Relaxed point defects in Ni3Ta7O20 (Cmmm)

Each is one defect in a periodic cell, named by the atoms that it adds and removes. Nearby atoms may have rearranged, and its site needn't be the most stable one. Unless it was free, the lattice is the bulk crystal's, which may come from another functional.

One O vacancy (Ni12O79Ta28, net moment 20 μB), relaxed in r2SCAN:
119
Lattice="6.6677 -6.7097 0 0 -13.4195 0 0 -26.8389 -15.2021" pbc="T T T"
O 5.389 -43.598 -15.193
O 1.272 -36.893 -15.194
O 4.596 -33.555 -15.2
Ni 0.002 -33.539 -15.196
Ta 3.336 -40.268 -13.676
Ta 3.317 -33.521 -13.67
O 6.656 -32.183 -13.709
Ta 0.01 -30.132 -13.688
O 0.011 -28.201 -13.667
O 6.663 -38.874 -13.617
O 3.36 -38.265 -13.632
Ta 0.011 -36.909 -13.568
O 3.288 -35.533 -13.601
O 0.038 -34.912 -13.61
O 3.27 -31.551 -13.633
O 3.292 -28.826 -13.646
O 4.689 -33.514 -12.254
O 5.237 -30.187 -12.338
O 1.985 -26.85 -12.274
Ta 3.352 -36.907 -12.237
O 5.311 -36.88 -12.229
Ta 0.002 -33.531 -12.24
O 1.983 -33.531 -12.215
Ta 6.666 -33.449 -12.225
O 1.324 -30.168 -12.218
Ta 3.312 -30.18 -12.22
O 4.687 -26.847 -12.24
O 1.356 -23.618 -12.183
O 6.639 -34.754 -10.662
O 3.31 -28.884 -10.651
O 0 -21.321 -10.653
Ni 6.652 -36.851 -10.64
Ni 3.344 -33.532 -10.645
O 3.312 -31.469 -10.643
Ni 3.331 -26.838 -10.648
O 6.657 -25.492 -10.637
Ni 0.424 -24.899 -10.642
O 3.378 -24.777 -10.639
O 3.337 -22.189 -10.647
Ta 0.027 -26.734 -9.263
Ta 3.287 -30.171 -9.217
Ta 6.663 -26.817 -9.241
Ta 3.383 -23.473 -9.219
O 1.382 -23.57 -9.057
O 4.703 -33.507 -9.026
O 1.318 -30.16 -9.028
O 1.988 -26.867 -9.003
O 4.683 -26.838 -9.024
O 5.331 -23.459 -9.027
O 1.983 -20.11 -9.038
O 5.21 -30.158 -8.928
Ta 0.001 -23.488 -7.729
O 3.295 -28.849 -7.566
Ta 3.338 -26.833 -7.581
O 6.666 -25.5 -7.577
O 3.348 -24.815 -7.594
O 3.323 -22.142 -7.614
O 0.023 -21.457 -7.62
Ta 3.344 -20.112 -7.617
O 3.295 -18.105 -7.588
O 6.663 -32.205 -7.544
Ta 0.01 -16.748 -7.523
O 0.005 -14.767 -7.508
O 4.697 -26.857 -6.155
O 1.331 -23.468 -6.172
O 5.283 -23.487 -6.155
O 1.989 -20.138 -6.162
O 4.675 -20.121 -6.157
O 5.333 -16.767 -6.157
O 1.365 -16.793 -6.138
O 1.985 -13.393 -6.142
Ta 3.27 -23.478 -5.989
Ta 0.018 -20.135 -6
Ta 6.664 -20.14 -5.997
Ta 3.401 -16.772 -5.988
O 3.313 -24.769 -4.56
O 3.32 -22.189 -4.556
O 0.006 -21.42 -4.56
Ni 3.333 -20.126 -4.555
O 0.003 -18.848 -4.567
O 3.348 -18.064 -4.55
Ni 6.663 -16.777 -4.557
O 3.335 -15.485 -4.552
Ni 3.334 -13.418 -4.553
Ni 6.661 -23.487 -4.549
O 6.665 -21.414 -4.543
O 6.659 -18.841 -4.544
O 5.299 -23.487 -2.98
O 1.978 -20.125 -2.975
O 4.685 -20.131 -2.967
O 1.355 -16.782 -2.969
Ta 3.348 -16.777 -2.975
O 5.314 -16.768 -2.962
Ta 0.002 -13.404 -2.975
O 1.979 -13.414 -2.972
O 4.688 -13.418 -2.985
Ta 6.664 -13.426 -2.975
O 1.342 -10.063 -2.967
Ta 3.293 -10.063 -2.977
O 6.665 -21.495 -1.59
O 6.661 -18.759 -1.58
O 3.335 -18.14 -1.575
O 3.328 -15.406 -1.583
O 6.659 -12.06 -1.588
O 3.337 -11.426 -1.583
Ta 6.647 -10.064 -1.552
O 3.327 -8.7 -1.579
O 0.001 -8.068 -1.583
Ta 6.652 -16.771 -1.463
Ta 3.338 -13.418 -1.532
Ta 3.331 -6.71 -1.534
Ni 6.664 -20.138 -0.014
O 2.065 -13.403 -0.017
O 4.618 -13.431 -0.016
Ni 3.324 -10.062 0.001
O 5.383 -10.059 -0.012
O 2.051 -6.708 -0.007
O 1.265 -3.363 -0.017
Ni 3.329 -3.351 -0.001
